Relaxed structures: R-3c LaAlO3(0001) on R-3 La4Ti3O12(0001)

2 cells of LaAlO3(0001) on 2 of La4Ti3O12(0001), with [2-1-10] along [1-210]; the film is strained by +3.7% and +3.7% in the plane and −1.4% along its normal. The learned potential PET-MAD placed the film on the substrate, for up to three pairs of terminations. DFT then relaxed up to 6 Å on each side of the interface, with the rest of the substrate held and the rest of the film rigid, and the same atoms of each slab alone.

The interface (18 Al, 42 La, 126 O and 18 Ti atoms), relaxed in r2SCAN+rVV10:
204
Lattice="5.5496 0 0 0 9.6121 0 0 0 60.48" pbc="T T F"
La 0 3.211 7.323
La 2.775 8.017 7.323
O 3.93 0.423 7.353
O 1.173 1.196 7.354
O 3.224 3.193 7.353
O 1.155 5.229 7.353
O 3.948 6.003 7.354
O 0.45 7.999 7.353
Ti 2.774 1.603 8.133
Ti 5.548 6.41 8.133
La 5.548 0.001 9.261
La 2.773 4.807 9.261
O 4.364 2.112 9.473
O 1.534 2.727 9.466
O 5.191 4.768 9.464
O 1.59 6.918 9.473
O 4.309 7.533 9.466
O 2.417 9.574 9.464
Ti 0 3.204 10.604
Ti 2.775 8.01 10.604
O 0.339 1.615 11.658
O 4.009 3.713 11.661
O 1.22 4.294 11.65
O 3.114 6.421 11.658
O 1.234 8.519 11.661
O 3.995 9.1 11.65
La 2.775 1.602 11.757
La 0 6.408 11.757
Ti 0 0 12.941
Ti 2.775 4.806 12.941
O 1.602 0.502 13.756
O 4.314 1.136 13.756
O 2.409 3.168 13.756
O 4.377 5.308 13.756
O 1.539 5.942 13.756
O 5.183 7.974 13.756
La 0 3.204 14.058
La 2.775 8.01 14.058
La 2.775 1.602 15.757
La 0 6.408 15.757
O 0.366 1.638 16.059
O 4.01 3.67 16.059
O 1.173 4.304 16.059
O 3.141 6.444 16.059
O 1.236 8.476 16.059
O 3.948 9.11 16.059
Ti 0 0 16.874
Ti 2.775 4.806 16.874
La 0 3.204 18.058
La 2.775 8.01 18.058
O 1.549 0.525 18.175
O 4.321 1.079 18.175
O 2.454 3.202 18.175
O 4.324 5.331 18.175
O 1.546 5.885 18.175
O 5.229 8.008 18.175
Ti 2.775 1.602 19.254
Ti 0 6.408 19.254
O 3.095 0.002 20.334
O 1.229 2.125 20.334
O 4.001 2.679 20.334
O 0.32 4.808 20.334
O 4.004 6.931 20.334
O 1.226 7.486 20.334
La 0 0 20.451
La 2.775 4.806 20.451
Ti 0 3.204 21.634
Ti 2.775 8.01 21.634
O 5.183 1.566 22.45
O 1.602 3.706 22.45
O 4.314 4.34 22.45
O 2.409 6.372 22.45
O 4.377 8.512 22.45
O 1.539 9.146 22.45
La 2.775 1.602 22.752
La 0 6.408 22.752
La 0 0 24.451
La 2.775 4.806 24.451
O 3.141 0.036 24.753
O 1.236 2.068 24.753
O 3.948 2.702 24.753
O 0.366 4.842 24.753
O 4.01 6.874 24.753
O 1.173 7.508 24.753
Ti 0 3.204 25.568
Ti 2.775 8.01 25.568
La 2.775 1.602 26.746
O 1.564 3.748 26.838
La 0.008 6.41 26.755
O 5.231 1.602 26.874
O 4.336 4.293 26.88
O 2.47 6.416 26.877
O 4.329 8.531 26.863
O 1.55 9.084 26.861
Ti 2.772 4.808 27.926
Ti 0.007 9.59 27.939
O 4.021 0.486 29.041
O 1.206 1.051 29.019
O 3.065 3.184 28.982
O 1.231 5.315 29.021
O 0.343 8.001 29.026
O 3.971 5.865 29.088
La 5.54 3.219 29.172
La 2.795 7.98 29.168
Ti 2.753 1.554 30.308
Ti 0.051 6.418 30.402
O 4.249 2.199 31.123
O 1.501 2.593 31.142
O 5.221 4.842 31.16
O 1.701 6.819 31.183
O 2.44 9.55 31.18
La 2.811 4.603 31.264
O 4.447 7.623 31.262
La 5.546 0.233 31.376
La 2.852 7.922 33.061
O 2.968 5.348 33.431
O 0.769 8.806 33.358
O 3.995 0.357 33.871
Al 5.499 9.435 34.745
Al 3.126 4.644 34.978
La 2.961 1.254 35.718
O 1.906 3.555 35.698
O 4.637 4.04 35.706
O 0.22 1.279 35.781
O 4.675 8.232 35.816
O 1.854 8.694 35.82
La 0.4 6.211 35.95
O 2.848 6.104 35.968
Al 0.336 2.952 36.69
Al 3.125 7.76 36.83
O 1.627 2.008 37.936
O 4.413 2.363 37.865
O 0.585 4.603 37.865
La 0.383 9.389 37.922
O 3.371 9.381 37.903
La 3.143 4.516 37.995
O 4.422 6.77 37.96
O 1.623 7.178 37.977
Al 3.15 1.353 38.968
Al 0.366 6.176 39.026
O 1.861 0.372 40.073
O 4.642 0.726 40.072
La 0.374 2.949 40.072
O 2.951 2.946 40.074
O 4.636 5.178 40.073
O 1.867 5.532 40.072
O 0.176 7.752 40.074
La 3.148 7.755 40.072
Al 3.152 4.552 41.147
Al 0.377 9.358 41.147
O 0.579 1.353 42.221
La 3.151 1.35 42.22
O 4.437 3.572 42.218
O 1.666 3.929 42.22
La 0.376 6.156 42.22
O 3.354 6.159 42.221
O 1.662 8.379 42.218
O 4.441 8.736 42.22
Al 0.376 2.952 43.294
Al 3.151 7.758 43.294
O 4.636 1.974 44.368
O 1.867 2.328 44.367
O 0.176 4.548 44.369
La 3.148 4.551 44.367
O 1.861 6.78 44.368
O 4.642 7.134 44.367
La 0.374 9.357 44.367
O 2.951 9.354 44.369
Al 3.152 1.348 45.442
Al 0.377 6.154 45.442
O 4.437 0.368 46.513
O 1.666 0.725 46.515
La 0.376 2.952 46.515
O 3.354 2.955 46.516
O 1.662 5.174 46.513
O 4.441 5.531 46.515
O 0.579 7.761 46.516
La 3.151 7.758 46.515
Al 3.174 4.544 47.574
Al 0.373 9.37 47.603
O 0.169 1.356 48.601
O 1.946 3.54 48.648
O 4.72 4 48.597
La 0.397 6.214 48.598
La 3.13 1.291 48.664
O 2.93 6.135 48.722
O 4.64 8.395 48.736
O 1.868 8.7 48.687
Al 0.406 2.939 49.66
Al 3.156 7.766 49.926
O 4.398 2.444 50.611
O 0.673 4.528 50.72
La 3.177 4.487 50.704
O 1.569 1.941 50.757
La 0.435 9.41 50.833
O 4.454 6.696 50.867
O 1.613 7.131 50.934
O 3.293 9.472 50.87
Al 0.375 6.068 51.674
Al 3.548 1.422 51.849
O 5.082 0.902 52.657
O 2.905 2.778 52.826
La 0.628 3.034 52.896
O 0.325 5.275 53.182

The strained slab of R-3c LaAlO3(0001) alone (18 Al, 18 La and 54 O atoms), relaxed in r2SCAN+rVV10:
90
Lattice="5.5496 0 0 0 9.6121 0 0 0 33.6" pbc="T T F"
O 3.341 5.462 6.921
La 2.94 7.677 7.139
O 0.616 7.822 7.309
O 4.066 0.143 7.437
Al 0.047 9.236 8.278
Al 3.168 4.651 8.412
O 1.918 3.585 9.137
O 0.221 1.237 9.236
La 3.136 1.292 9.242
O 4.62 4.004 9.239
La 0.343 6.202 9.346
O 1.934 8.803 9.302
O 2.833 6.183 9.358
O 4.678 8.252 9.497
Al 0.385 2.936 10.172
Al 3.108 7.765 10.416
O 1.671 2.008 11.395
O 4.445 2.304 11.361
O 0.605 4.559 11.371
O 1.573 7.178 11.426
La 0.395 9.419 11.436
La 3.133 4.492 11.484
O 4.338 6.694 11.492
O 3.349 9.348 11.476
Al 3.157 1.335 12.483
Al 0.352 6.157 12.505
O 1.865 0.367 13.576
O 4.646 0.72 13.575
La 0.377 2.943 13.575
O 2.955 2.94 13.577
O 4.639 5.173 13.576
O 1.871 5.526 13.575
O 0.18 7.746 13.577
La 3.152 7.749 13.575
Al 3.155 4.547 14.65
Al 0.381 9.353 14.65
O 0.583 1.347 15.724
La 3.154 1.344 15.723
O 4.44 3.567 15.721
O 1.669 3.924 15.723
La 0.379 6.15 15.723
O 3.358 6.153 15.724
O 1.666 8.373 15.721
O 4.444 8.73 15.723
Al 0.38 2.946 16.797
Al 3.155 7.752 16.797
O 4.639 1.969 17.871
O 1.871 2.322 17.87
O 0.18 4.542 17.872
La 3.152 4.545 17.87
O 1.865 6.775 17.871
O 4.646 7.128 17.87
O 2.955 9.348 17.872
La 0.377 9.351 17.87
Al 3.155 1.343 18.945
Al 0.381 6.149 18.945
O 4.44 0.362 20.016
O 1.669 0.72 20.018
La 0.379 2.946 20.018
O 3.358 2.949 20.019
O 1.666 5.169 20.016
O 4.444 5.526 20.018
O 0.583 7.755 20.019
La 3.154 7.753 20.018
Al 3.177 4.538 21.077
Al 0.376 9.364 21.106
O 0.173 1.35 22.104
O 4.724 3.994 22.1
La 0.4 6.208 22.101
La 3.133 1.285 22.167
O 1.949 3.534 22.151
O 2.934 6.129 22.225
O 4.644 8.389 22.239
O 1.872 8.694 22.19
Al 0.409 2.933 23.163
Al 3.159 7.76 23.429
O 4.401 2.438 24.114
O 0.677 4.522 24.223
La 3.18 4.481 24.207
O 1.572 1.935 24.26
La 0.438 9.405 24.336
O 4.458 6.69 24.37
O 1.617 7.125 24.437
O 3.297 9.466 24.373
Al 0.378 6.062 25.177
Al 3.551 1.417 25.352
O 5.085 0.897 26.16
O 2.909 2.772 26.329
La 0.632 3.028 26.399
O 0.329 5.269 26.685
